Relaxed structures from a DFT study of B at the (11-21)[1-100] symmetric tilt grain boundary in hcp Ru

They can include metastable forms and reference structures, such as a clean host or a free molecule. Learned potentials proposed many of the starting structures, and made any amorphous part.

A periodic cell (BRu160), relaxed in r2SCAN with the first 28 atoms held:
161
Lattice="9.3673 0 0 -4.6836 8.9433 0 0 0 25.8807" pbc="T T T"
Ru 2.342 2.517 0
Ru 7.025 2.517 0
Ru 0 6.989 0
Ru 4.684 6.989 0
Ru 1.033 0.376 0.723
Ru 5.717 0.376 0.723
Ru -1.309 4.848 0.723
Ru 3.375 4.848 0.723
Ru 0.158 2.822 1.337
Ru 4.842 2.822 1.337
Ru -2.184 7.294 1.337
Ru 2.5 7.294 1.337
Ru 3.35 0.806 1.944
Ru 8.034 0.806 1.944
Ru 1.008 5.278 1.944
Ru 5.692 5.278 1.944
Ru 1.333 0.806 23.937
Ru 6.017 0.806 23.937
Ru -1.008 5.278 23.937
Ru 3.675 5.278 23.937
Ru -0.158 2.822 24.543
Ru 4.526 2.822 24.543
Ru -2.5 7.294 24.543
Ru 2.184 7.294 24.543
Ru 3.65 0.376 25.157
Ru 8.334 0.376 25.157
Ru 1.309 4.848 25.157
Ru 5.992 4.848 25.157
Ru 2.5 3.231 2.603
Ru 7.184 3.23 2.602
Ru 0.158 7.702 2.601
Ru 4.842 7.702 2.601
Ru 0.976 1.204 3.242
Ru 5.659 1.206 3.24
Ru -1.366 5.676 3.241
Ru 3.318 5.676 3.241
Ru 0.194 3.659 3.878
Ru 4.878 3.659 3.878
Ru -2.148 8.132 3.879
Ru 2.534 8.132 3.878
Ru 3.315 1.63 4.53
Ru 7.999 1.63 4.528
Ru 0.973 6.102 4.527
Ru 5.657 6.103 4.528
Ru 2.535 4.073 5.178
Ru 7.218 4.076 5.177
Ru 0.193 8.546 5.176
Ru 4.877 8.546 5.179
Ru 0.979 2.043 5.821
Ru 5.663 2.045 5.82
Ru -1.361 6.516 5.818
Ru 3.322 6.516 5.819
Ru 2.534 0.009 6.457
Ru 7.219 0.011 6.453
Ru 0.193 4.484 6.455
Ru 4.876 4.487 6.454
Ru 3.324 2.448 7.091
Ru 8.008 2.453 7.09
Ru 0.985 6.923 7.085
Ru 5.663 6.923 7.094
Ru 0.198 0.417 7.74
Ru 4.885 0.424 7.733
Ru -2.143 4.898 7.733
Ru 2.541 4.891 7.726
Ru 0.983 2.864 8.382
Ru 5.664 2.872 8.378
Ru -1.356 7.331 8.386
Ru 3.32 7.335 8.386
Ru 2.545 0.836 9.036
Ru 7.231 0.849 9.029
Ru 0.212 5.308 9.024
Ru 4.887 5.304 9.04
Ru -1.339 3.299 9.661
Ru 3.321 3.297 9.673
Ru -3.682 7.759 9.678
Ru 0.986 7.767 9.662
Ru 0.172 1.261 10.31
Ru 4.831 1.282 10.278
Ru -2.163 5.73 10.318
Ru 2.512 5.73 10.315
Ru 1.023 3.666 10.98
Ru 5.705 3.68 10.986
Ru -1.324 8.152 10.967
Ru 3.375 8.162 10.957
Ru 7.253 1.715 11.547
Ru 2.516 1.656 11.581
Ru 0.163 6.053 11.59
Ru 4.853 6.141 11.579
Ru 1.099 8.714 12.091
Ru -1.297 4.096 12.237
Ru 3.413 4.099 12.21
Ru -3.626 8.58 12.22
Ru 2.508 6.437 12.846
Ru -2.371 6.412 12.93
Ru -0.021 1.956 12.963
Ru 4.632 1.956 12.966
B 0.563 7.218 13.23
Ru 1.311 4.094 13.646
Ru 5.97 4.073 13.659
Ru -1.079 8.573 13.658
Ru 3.696 8.551 13.677
Ru 6.853 1.6 14.243
Ru 2.178 1.657 14.278
Ru 4.517 6.101 14.312
Ru -0.318 5.953 14.42
Ru -1.038 3.577 14.918
Ru 3.662 3.651 14.902
Ru -3.349 8.12 14.893
Ru 1.345 8.125 14.943
Ru -0.167 1.217 15.576
Ru 4.508 1.225 15.565
Ru -2.539 5.681 15.59
Ru 2.173 5.682 15.571
Ru 1.352 3.25 16.194
Ru 6.034 3.238 16.195
Ru -0.994 7.723 16.224
Ru 3.686 7.723 16.205
Ru 2.139 0.801 16.837
Ru 4.47 5.269 16.848
Ru 6.832 0.818 16.856
Ru -0.209 5.259 16.876
Ru -0.983 2.825 17.504
Ru 3.699 2.83 17.493
Ru -3.324 7.305 17.499
Ru 1.362 7.309 17.486
Ru -0.195 0.388 18.145
Ru 4.487 0.394 18.148
Ru 2.137 4.864 18.139
Ru 6.82 4.86 18.148
Ru 1.36 2.425 18.786
Ru 6.04 2.425 18.788
Ru -0.985 6.896 18.79
Ru 3.699 6.899 18.788
Ru -0.195 4.454 19.439
Ru 4.487 4.459 19.425
Ru -2.534 8.932 19.422
Ru 2.148 8.929 19.42
Ru -0.982 2.021 20.062
Ru 3.702 2.024 20.057
Ru -3.324 6.496 20.058
Ru 1.36 6.494 20.064
Ru 2.148 4.056 20.703
Ru 6.83 4.054 20.705
Ru -0.193 8.527 20.702
Ru 4.489 8.526 20.702
Ru 1.368 1.614 21.35
Ru 6.051 1.615 21.351
Ru -0.976 6.088 21.355
Ru 3.708 6.086 21.351
Ru -0.195 3.647 22.002
Ru 4.488 3.647 22
Ru -2.536 8.118 22
Ru 2.148 8.118 22.002
Ru 3.706 1.196 22.639
Ru 8.39 1.194 22.639
Ru 1.364 5.668 22.638
Ru 6.047 5.667 22.639
Ru 2.182 3.223 23.279
Ru 6.866 3.224 23.279
Ru -0.159 7.695 23.278
Ru 4.524 7.695 23.278

A periodic cell (BRu159), relaxed in r2SCAN with the first 28 atoms held:
160
Lattice="9.3673 0 0 -4.6836 8.9433 0 0 0 25.8807" pbc="T T T"
Ru 2.342 2.517 0
Ru 7.025 2.517 0
Ru 0 6.989 0
Ru 4.684 6.989 0
Ru 1.033 0.376 0.723
Ru 5.717 0.376 0.723
Ru -1.309 4.848 0.723
Ru 3.375 4.848 0.723
Ru 0.158 2.822 1.337
Ru 4.842 2.822 1.337
Ru -2.184 7.294 1.337
Ru 2.5 7.294 1.337
Ru 3.35 0.806 1.944
Ru 8.034 0.806 1.944
Ru 1.008 5.278 1.944
Ru 5.692 5.278 1.944
Ru 1.333 0.806 23.937
Ru 6.017 0.806 23.937
Ru -1.008 5.278 23.937
Ru 3.675 5.278 23.937
Ru -0.158 2.822 24.543
Ru 4.526 2.822 24.543
Ru -2.5 7.294 24.543
Ru 2.184 7.294 24.543
Ru 3.65 0.376 25.157
Ru 8.334 0.376 25.157
Ru 1.309 4.848 25.157
Ru 5.992 4.848 25.157
Ru 2.49 3.229 2.609
Ru 7.175 3.23 2.61
Ru 0.149 7.7 2.61
Ru 4.832 7.701 2.609
Ru 0.961 1.205 3.252
Ru 5.644 1.204 3.254
Ru -1.381 5.674 3.253
Ru 3.302 5.675 3.251
Ru 0.176 3.658 3.889
Ru 4.859 3.66 3.887
Ru -2.165 8.131 3.888
Ru 2.518 8.131 3.889
Ru 3.292 1.629 4.545
Ru 7.976 1.63 4.546
Ru 0.95 6.101 4.546
Ru 5.635 6.102 4.542
Ru 2.507 4.074 5.193
Ru 7.19 4.069 5.192
Ru 0.166 8.542 5.195
Ru 4.849 8.545 5.194
Ru 0.947 2.043 5.84
Ru 5.628 2.04 5.836
Ru -1.395 6.515 5.838
Ru 3.288 6.517 5.842
Ru 2.5 0.012 6.475
Ru 7.181 0.012 6.481
Ru 0.155 4.481 6.478
Ru 4.84 4.482 6.47
Ru 3.284 2.445 7.112
Ru 7.965 2.447 7.124
Ru 0.943 6.92 7.115
Ru 5.627 6.925 7.108
Ru 0.155 0.419 7.758
Ru 4.844 0.41 7.765
Ru -2.188 4.892 7.756
Ru 2.494 4.89 7.759
Ru 0.925 2.864 8.411
Ru 5.609 2.863 8.403
Ru -1.403 7.337 8.413
Ru 3.269 7.338 8.417
Ru 4.822 5.322 9.035
Ru 2.495 0.837 9.073
Ru 7.176 0.844 9.075
Ru 0.152 5.3 9.053
Ru -1.401 3.289 9.709
Ru 3.275 3.29 9.717
Ru 0.927 7.731 9.728
Ru -3.746 7.773 9.693
Ru 4.801 1.249 10.329
Ru 0.133 1.255 10.347
Ru -2.225 5.723 10.341
Ru 2.464 5.732 10.345
Ru 5.579 3.695 10.932
Ru 0.909 3.679 11.015
Ru -1.357 8.12 11.024
Ru 3.318 8.16 11.023
Ru 2.478 1.674 11.617
Ru 4.807 6.15 11.604
Ru 7.113 1.785 11.687
Ru 0.061 6.021 11.687
B -1.453 4.187 11.821
Ru 3.346 4.125 12.221
Ru -3.669 8.596 12.224
Ru 1.027 8.6 12.196
Ru -0.049 2.023 12.925
Ru 4.703 1.968 12.922
Ru -2.3 6.425 12.902
Ru 2.321 6.44 12.95
Ru 6.272 4.002 13.471
Ru 1.351 4.086 13.69
Ru 3.693 8.528 13.685
Ru -0.996 8.557 13.674
Ru 4.589 6.028 14.215
Ru 2.188 1.618 14.269
Ru 6.928 1.621 14.291
Ru -0.114 6.116 14.287
Ru -0.931 3.649 14.906
Ru 3.735 3.639 14.86
Ru -3.324 8.092 14.866
Ru 1.36 8.127 14.894
Ru -0.114 1.216 15.544
Ru 4.551 1.231 15.545
Ru -2.469 5.669 15.512
Ru 2.225 5.698 15.546
Ru 1.434 3.247 16.183
Ru 6.093 3.248 16.154
Ru -0.946 7.722 16.187
Ru 3.757 7.702 16.171
Ru 2.187 0.798 16.82
Ru 6.869 0.797 16.83
Ru -0.146 5.276 16.831
Ru 4.537 5.263 16.814
Ru -0.929 2.839 17.45
Ru 3.754 2.832 17.475
Ru -3.281 7.299 17.464
Ru 1.407 7.303 17.473
Ru -0.159 0.39 18.12
Ru 4.529 0.39 18.124
Ru -2.497 4.864 18.109
Ru 2.19 4.864 18.128
Ru 1.4 2.423 18.767
Ru 6.085 2.429 18.756
Ru -0.946 6.897 18.77
Ru 3.74 6.895 18.767
Ru -0.16 4.454 19.405
Ru 4.527 4.459 19.404
Ru -2.502 8.928 19.404
Ru 2.182 8.931 19.406
Ru -0.948 2.021 20.045
Ru 3.735 2.022 20.04
Ru -3.289 6.493 20.038
Ru 1.391 6.496 20.044
Ru 2.175 4.056 20.688
Ru 6.859 4.053 20.685
Ru -0.168 8.527 20.69
Ru 4.517 8.523 20.687
Ru 1.389 1.614 21.334
Ru 6.073 1.616 21.335
Ru -0.953 6.085 21.338
Ru 3.731 6.086 21.336
Ru -0.177 3.647 21.992
Ru 4.506 3.646 21.99
Ru -2.52 8.117 21.991
Ru 2.165 8.118 21.992
Ru 3.721 1.196 22.628
Ru 8.405 1.196 22.626
Ru 1.379 5.667 22.63
Ru 6.062 5.666 22.628
Ru 2.192 3.222 23.271
Ru 6.875 3.222 23.271
Ru -0.151 7.694 23.272
Ru 4.533 7.694 23.271

A periodic cell (BRu159), relaxed in r2SCAN with the first 28 atoms held:
160
Lattice="9.3673 0 0 -4.6836 8.9433 0 0 0 25.8807" pbc="T T T"
Ru 2.342 2.517 0
Ru 7.025 2.517 0
Ru 0 6.989 0
Ru 4.684 6.989 0
Ru 1.033 0.376 0.723
Ru 5.717 0.376 0.723
Ru -1.309 4.848 0.723
Ru 3.375 4.848 0.723
Ru 0.158 2.822 1.337
Ru 4.842 2.822 1.337
Ru -2.184 7.294 1.337
Ru 2.5 7.294 1.337
Ru 3.35 0.806 1.944
Ru 8.034 0.806 1.944
Ru 1.008 5.278 1.944
Ru 5.692 5.278 1.944
Ru 1.333 0.806 23.937
Ru 6.017 0.806 23.937
Ru -1.008 5.278 23.937
Ru 3.675 5.278 23.937
Ru -0.158 2.822 24.543
Ru 4.526 2.822 24.543
Ru -2.5 7.294 24.543
Ru 2.184 7.294 24.543
Ru 3.65 0.376 25.157
Ru 8.334 0.376 25.157
Ru 1.309 4.848 25.157
Ru 5.992 4.848 25.157
Ru 2.506 3.223 2.61
Ru 7.19 3.223 2.611
Ru 0.164 7.695 2.611
Ru 4.847 7.694 2.611
Ru 0.985 1.192 3.251
Ru 5.668 1.192 3.251
Ru -1.358 5.663 3.251
Ru 3.325 5.663 3.25
Ru 0.205 3.641 3.889
Ru 4.888 3.643 3.89
Ru -2.137 8.115 3.893
Ru 2.547 8.116 3.892
Ru 3.332 1.609 4.541
Ru 8.015 1.607 4.544
Ru 0.988 6.081 4.541
Ru 5.673 6.08 4.543
Ru 2.553 4.049 5.192
Ru 7.238 4.047 5.196
Ru 0.213 8.518 5.197
Ru 4.896 8.518 5.193
Ru 0.999 2.009 5.838
Ru 5.686 2.014 5.837
Ru -1.341 6.484 5.838
Ru 3.343 6.487 5.838
Ru 0.217 4.451 6.477
Ru 4.902 4.452 6.479
Ru -2.121 8.92 6.475
Ru 2.563 8.924 6.481
Ru 3.355 2.411 7.109
Ru 8.037 2.413 7.121
Ru 1.01 6.885 7.116
Ru 5.692 6.889 7.121
Ru 0.236 0.384 7.792
Ru 4.918 0.378 7.759
Ru -2.114 4.848 7.76
Ru 2.57 4.852 7.751
Ru 1.023 2.823 8.394
Ru 5.705 2.819 8.41
Ru -1.327 7.28 8.407
Ru 3.356 7.286 8.404
Ru 2.598 0.784 9.053
Ru 7.269 0.788 9.069
Ru 0.23 5.257 9.065
Ru 4.929 5.254 9.071
Ru -1.316 3.215 9.716
Ru 3.381 3.24 9.683
Ru -3.65 7.702 9.717
Ru 1.025 7.709 9.717
Ru 0.24 1.203 10.321
Ru 2.552 5.679 10.329
Ru 4.919 1.207 10.362
Ru -2.112 5.656 10.355
Ru 1.074 3.632 10.982
Ru 5.75 3.614 11.008
Ru -1.284 8.084 10.976
Ru 3.398 8.102 10.99
Ru 2.604 1.595 11.57
Ru 4.872 6.062 11.644
Ru 7.358 1.588 11.691
Ru 0.204 6.047 11.657
Ru 3.397 4.063 12.235
Ru -1.207 3.992 12.295
Ru 1.087 8.549 12.264
Ru -3.575 8.615 12.305
Ru 4.751 1.984 12.903
Ru -2.267 6.434 12.865
Ru 2.444 6.441 12.89
B -0.379 2.133 13.446
Ru 1.162 4.105 13.545
Ru 5.932 4.169 13.625
Ru -1.135 8.641 13.588
Ru 3.591 8.693 13.575
Ru 1.931 1.665 14.152
Ru 6.768 1.693 14.328
Ru -0.24 6.16 14.316
Ru 4.466 6.161 14.314
Ru 3.617 3.652 14.847
Ru -1.071 3.709 14.928
Ru -3.392 8.176 14.888
Ru 1.305 8.158 14.885
Ru 4.449 1.265 15.52
Ru 2.145 5.719 15.504
Ru -0.229 1.273 15.555
Ru -2.538 5.76 15.556
Ru 1.316 3.299 16.163
Ru 5.98 3.316 16.189
Ru -1.028 7.787 16.185
Ru 3.646 7.777 16.184
Ru 6.765 0.846 16.819
Ru 2.094 0.852 16.796
Ru -0.232 5.328 16.833
Ru 4.431 5.31 16.811
Ru -1.018 2.876 17.486
Ru 3.662 2.867 17.466
Ru -3.358 7.348 17.478
Ru 1.334 7.345 17.465
Ru 4.451 0.43 18.123
Ru 9.132 0.431 18.12
Ru 2.114 4.901 18.111
Ru 6.796 4.906 18.12
Ru 1.329 2.461 18.757
Ru 6.016 2.462 18.77
Ru -1.009 6.935 18.771
Ru 3.676 6.929 18.765
Ru 2.123 0.024 19.398
Ru 6.807 0.017 19.407
Ru -0.218 4.491 19.411
Ru 4.466 4.489 19.406
Ru -1.003 2.05 20.048
Ru 3.68 2.053 20.041
Ru -3.343 6.524 20.041
Ru 1.34 6.522 20.04
Ru 2.128 4.08 20.682
Ru 6.813 4.082 20.689
Ru -0.213 8.553 20.686
Ru 4.47 8.552 20.687
Ru 1.353 1.636 21.336
Ru 6.036 1.637 21.338
Ru -0.988 6.108 21.34
Ru 3.695 6.105 21.337
Ru -0.206 3.663 21.99
Ru 4.477 3.663 21.989
Ru -2.549 8.136 21.988
Ru 2.135 8.135 21.987
Ru 3.699 1.209 22.63
Ru 8.383 1.209 22.631
Ru 1.359 5.68 22.63
Ru 6.042 5.682 22.631
Ru 2.175 3.233 23.27
Ru 6.858 3.233 23.272
Ru -0.168 7.705 23.271
Ru 4.516 7.704 23.27

A periodic cell (BRu160), relaxed in r2SCAN with the first 28 atoms held:
161
Lattice="9.3673 0 0 -4.6836 8.9433 0 0 0 25.8807" pbc="T T T"
Ru 2.342 2.517 0
Ru 7.025 2.517 0
Ru 0 6.989 0
Ru 4.684 6.989 0
Ru 1.033 0.376 0.723
Ru 5.717 0.376 0.723
Ru -1.309 4.848 0.723
Ru 3.375 4.848 0.723
Ru 0.158 2.822 1.337
Ru 4.842 2.822 1.337
Ru -2.184 7.294 1.337
Ru 2.5 7.294 1.337
Ru 3.35 0.806 1.944
Ru 8.034 0.806 1.944
Ru 1.008 5.278 1.944
Ru 5.692 5.278 1.944
Ru 1.333 0.806 23.937
Ru 6.017 0.806 23.937
Ru -1.008 5.278 23.937
Ru 3.675 5.278 23.937
Ru -0.158 2.822 24.543
Ru 4.526 2.822 24.543
Ru -2.5 7.294 24.543
Ru 2.184 7.294 24.543
Ru 3.65 0.376 25.157
Ru 8.334 0.376 25.157
Ru 1.309 4.848 25.157
Ru 5.992 4.848 25.157
Ru 2.495 3.221 2.603
Ru 7.178 3.222 2.602
Ru 0.153 7.693 2.602
Ru 4.836 7.693 2.602
Ru 0.971 1.191 3.241
Ru 5.654 1.191 3.242
Ru -1.371 5.663 3.242
Ru 3.312 5.663 3.243
Ru 0.185 3.643 3.877
Ru 4.869 3.642 3.878
Ru -2.156 8.113 3.877
Ru 2.527 8.114 3.877
Ru 3.307 1.609 4.53
Ru 7.991 1.609 4.528
Ru 0.964 6.08 4.529
Ru 5.649 6.079 4.526
Ru 2.523 4.047 5.178
Ru 7.206 4.047 5.177
Ru 0.181 8.52 5.177
Ru 4.866 8.518 5.175
Ru 0.967 2.015 5.817
Ru 5.649 2.014 5.822
Ru -1.375 6.487 5.819
Ru 3.307 6.484 5.818
Ru 4.862 4.45 6.457
Ru 0.178 4.451 6.457
Ru -2.164 8.923 6.455
Ru 2.519 8.923 6.456
Ru 3.309 2.411 7.094
Ru 7.992 2.412 7.092
Ru 0.965 6.887 7.093
Ru 5.649 6.884 7.092
Ru 0.179 0.381 7.723
Ru 4.866 0.381 7.739
Ru 2.523 4.848 7.736
Ru -2.162 4.851 7.734
Ru 0.961 2.823 8.378
Ru 5.648 2.816 8.387
Ru -1.378 7.294 8.381
Ru 3.305 7.289 8.368
Ru 2.524 0.784 9.031
Ru 7.21 0.785 9.037
Ru 0.181 5.264 9.029
Ru 4.864 5.255 9.029
Ru -1.379 3.239 9.676
Ru 3.31 3.228 9.682
Ru -3.725 7.7 9.651
Ru 0.966 7.7 9.677
Ru 0.163 1.214 10.295
Ru 4.847 1.202 10.319
Ru -2.194 5.681 10.307
Ru 2.506 5.686 10.305
Ru 1.019 3.645 10.938
Ru 5.687 3.623 10.975
Ru -1.348 8.101 10.966
Ru 3.35 8.094 10.964
Ru 2.487 1.6 11.594
Ru 7.184 1.598 11.607
Ru 4.83 6.049 11.594
Ru 0.145 6.076 11.603
Ru 3.351 4.048 12.203
Ru -1.358 4.076 12.185
Ru -3.661 8.43 12.177
Ru 1.034 8.527 12.212
Ru 0.075 2.054 12.763
Ru 4.692 1.946 12.924
Ru -2.291 6.397 12.91
Ru 2.357 6.401 12.901
Ru 3.407 8.646 13.521
Ru -1.046 8.579 13.634
Ru 1.302 4.135 13.658
Ru 5.967 4.13 13.651
B 0.614 0.512 13.889
Ru 2.27 1.743 14.317
Ru 6.797 1.711 14.327
Ru -0.163 6.149 14.296
Ru 4.515 6.178 14.27
Ru -1.009 3.684 14.874
Ru 3.692 3.752 14.904
Ru 1.325 8.163 14.914
Ru -3.226 8.054 15.003
Ru 4.531 1.279 15.548
Ru -0.193 1.283 15.621
Ru -2.48 5.681 15.573
Ru 2.192 5.748 15.564
Ru 1.368 3.317 16.212
Ru 6.044 3.31 16.226
Ru -0.982 7.771 16.213
Ru 3.697 7.764 16.205
Ru 6.85 0.846 16.845
Ru -0.186 5.315 16.836
Ru 4.5 5.323 16.84
Ru 2.159 0.857 16.869
Ru -0.974 2.899 17.512
Ru 3.719 2.878 17.49
Ru -3.303 7.342 17.503
Ru 1.383 7.344 17.494
Ru -0.187 0.434 18.13
Ru 4.497 0.429 18.145
Ru 2.162 4.904 18.145
Ru -2.526 4.903 18.153
Ru 1.372 2.465 18.792
Ru 6.055 2.457 18.789
Ru -0.965 6.933 18.79
Ru 3.718 6.938 18.782
Ru 2.161 0.019 19.427
Ru 6.845 0.021 19.427
Ru -0.177 4.493 19.428
Ru 4.502 4.493 19.424
Ru -0.968 2.052 20.057
Ru 3.713 2.054 20.058
Ru -3.312 6.521 20.072
Ru 1.375 6.526 20.058
Ru 2.158 4.082 20.702
Ru 6.842 4.079 20.706
Ru -0.185 8.553 20.701
Ru 4.5 8.551 20.707
Ru 1.375 1.635 21.351
Ru 6.059 1.635 21.351
Ru -0.965 6.108 21.352
Ru 3.717 6.109 21.351
Ru -0.188 3.663 22.001
Ru 4.495 3.663 22
Ru -2.529 8.137 22.004
Ru 2.154 8.134 22
Ru 3.712 1.208 22.638
Ru 8.395 1.209 22.64
Ru 1.371 5.681 22.638
Ru 6.055 5.68 22.638
Ru 2.185 3.232 23.28
Ru 6.869 3.231 23.28
Ru -0.156 7.703 23.28
Ru 4.527 7.704 23.278

A periodic cell (BRu159), relaxed in r2SCAN with the first 28 atoms held:
160
Lattice="9.3673 0 0 -4.6836 8.9433 0 0 0 25.8807" pbc="T T T"
Ru 2.342 2.517 0
Ru 7.025 2.517 0
Ru 0 6.989 0
Ru 4.684 6.989 0
Ru 1.033 0.376 0.723
Ru 5.717 0.376 0.723
Ru -1.309 4.848 0.723
Ru 3.375 4.848 0.723
Ru 0.158 2.822 1.337
Ru 4.842 2.822 1.337
Ru -2.184 7.294 1.337
Ru 2.5 7.294 1.337
Ru 3.35 0.806 1.944
Ru 8.034 0.806 1.944
Ru 1.008 5.278 1.944
Ru 5.692 5.278 1.944
Ru 1.333 0.806 23.937
Ru 6.017 0.806 23.937
Ru -1.008 5.278 23.937
Ru 3.675 5.278 23.937
Ru -0.158 2.822 24.543
Ru 4.526 2.822 24.543
Ru -2.5 7.294 24.543
Ru 2.184 7.294 24.543
Ru 3.65 0.376 25.157
Ru 8.334 0.376 25.157
Ru 1.309 4.848 25.157
Ru 5.992 4.848 25.157
Ru 2.499 3.228 2.612
Ru 7.182 3.227 2.608
Ru 0.157 7.701 2.611
Ru 4.841 7.701 2.609
Ru 0.973 1.202 3.253
Ru 5.656 1.202 3.252
Ru -1.369 5.674 3.251
Ru 3.316 5.675 3.252
Ru 0.193 3.656 3.892
Ru 4.876 3.658 3.89
Ru -2.148 8.128 3.893
Ru 2.535 8.127 3.891
Ru 3.314 1.625 4.544
Ru 7.997 1.627 4.542
Ru 0.97 6.096 4.546
Ru 5.654 6.098 4.547
Ru 2.532 4.067 5.193
Ru 7.216 4.071 5.195
Ru 0.191 8.539 5.195
Ru 4.872 8.538 5.197
Ru 0.975 2.036 5.841
Ru 5.659 2.038 5.838
Ru -1.364 6.508 5.84
Ru 3.317 6.509 5.839
Ru 2.529 0 6.469
Ru 7.213 0.004 6.469
Ru 0.19 4.475 6.479
Ru 4.873 4.48 6.481
Ru 3.322 2.443 7.11
Ru 8.002 2.445 7.113
Ru 0.977 6.903 7.119
Ru 5.66 6.919 7.125
Ru 0.198 0.419 7.764
Ru 4.881 0.413 7.762
Ru -2.146 4.883 7.761
Ru 2.54 4.878 7.764
Ru 0.976 2.857 8.408
Ru 5.662 2.866 8.405
Ru -1.361 7.328 8.406
Ru 3.318 7.326 8.416
Ru 2.536 0.819 9.048
Ru 7.205 0.838 9.067
Ru 0.205 5.29 9.088
Ru 4.877 5.313 9.065
Ru -1.355 3.295 9.697
Ru 3.314 3.253 9.737
Ru -3.705 7.747 9.717
Ru 1.013 7.748 9.702
Ru 0.18 1.248 10.336
Ru 4.872 1.251 10.32
Ru -2.17 5.74 10.339
Ru 2.503 5.697 10.343
Ru 5.696 3.696 10.998
Ru 3.324 8.147 10.976
Ru -1.315 8.174 11.021
B 2.328 1.605 11.114
Ru 1.071 3.582 11.059
Ru 7.199 1.674 11.579
Ru 0.175 6.151 11.602
Ru 4.821 6.176 11.664
Ru -1.289 4.148 12.232
Ru 3.397 4.121 12.214
Ru 1.053 8.592 12.238
Ru -3.365 8.872 12.296
Ru 4.543 1.943 12.888
Ru 2.357 6.436 12.923
Ru -2.383 6.46 12.941
Ru -0.137 2.003 13.024
Ru 1.287 4.101 13.634
Ru 5.976 4.071 13.637
Ru 3.678 8.545 13.604
Ru -1.053 8.547 13.667
Ru 2.167 1.628 14.209
Ru 6.824 1.612 14.211
Ru -0.179 6.107 14.283
Ru 4.53 6.111 14.288
Ru -1.038 3.645 14.897
Ru 3.659 3.641 14.882
Ru 1.357 8.118 14.882
Ru -3.365 8.151 14.858
Ru -0.203 1.23 15.546
Ru 4.498 1.223 15.528
Ru -2.512 5.707 15.533
Ru 2.175 5.698 15.538
Ru 1.351 3.253 16.161
Ru 6.033 3.255 16.164
Ru -0.975 7.728 16.187
Ru 3.7 7.731 16.178
Ru 2.137 0.815 16.788
Ru 6.822 0.809 16.814
Ru -0.198 5.283 16.825
Ru 4.483 5.28 16.823
Ru -0.982 2.839 17.476
Ru 3.703 2.839 17.463
Ru -3.316 7.314 17.477
Ru 1.365 7.312 17.47
Ru -0.198 0.396 18.124
Ru 4.484 0.4 18.119
Ru -2.538 4.869 18.119
Ru 2.146 4.868 18.115
Ru 1.362 2.43 18.76
Ru 6.044 2.432 18.765
Ru -0.979 6.903 18.766
Ru 3.706 6.902 18.765
Ru -0.191 4.464 19.405
Ru 4.491 4.462 19.403
Ru -2.532 8.938 19.401
Ru 2.151 8.937 19.399
Ru -0.978 2.029 20.043
Ru 3.705 2.028 20.04
Ru -3.319 6.5 20.038
Ru 1.365 6.5 20.041
Ru 2.149 4.059 20.686
Ru 6.834 4.06 20.686
Ru -0.192 8.532 20.685
Ru 4.491 8.531 20.684
Ru 1.368 1.62 21.335
Ru 6.054 1.619 21.335
Ru -0.971 6.09 21.339
Ru 3.712 6.089 21.338
Ru -0.193 3.65 21.991
Ru 4.491 3.65 21.99
Ru -2.535 8.121 21.989
Ru 2.149 8.121 21.99
Ru 3.709 1.198 22.629
Ru 8.392 1.198 22.629
Ru 1.367 5.67 22.63
Ru 6.051 5.67 22.628
Ru 2.183 3.224 23.27
Ru 6.866 3.225 23.27
Ru -0.158 7.697 23.27
Ru 4.525 7.697 23.271
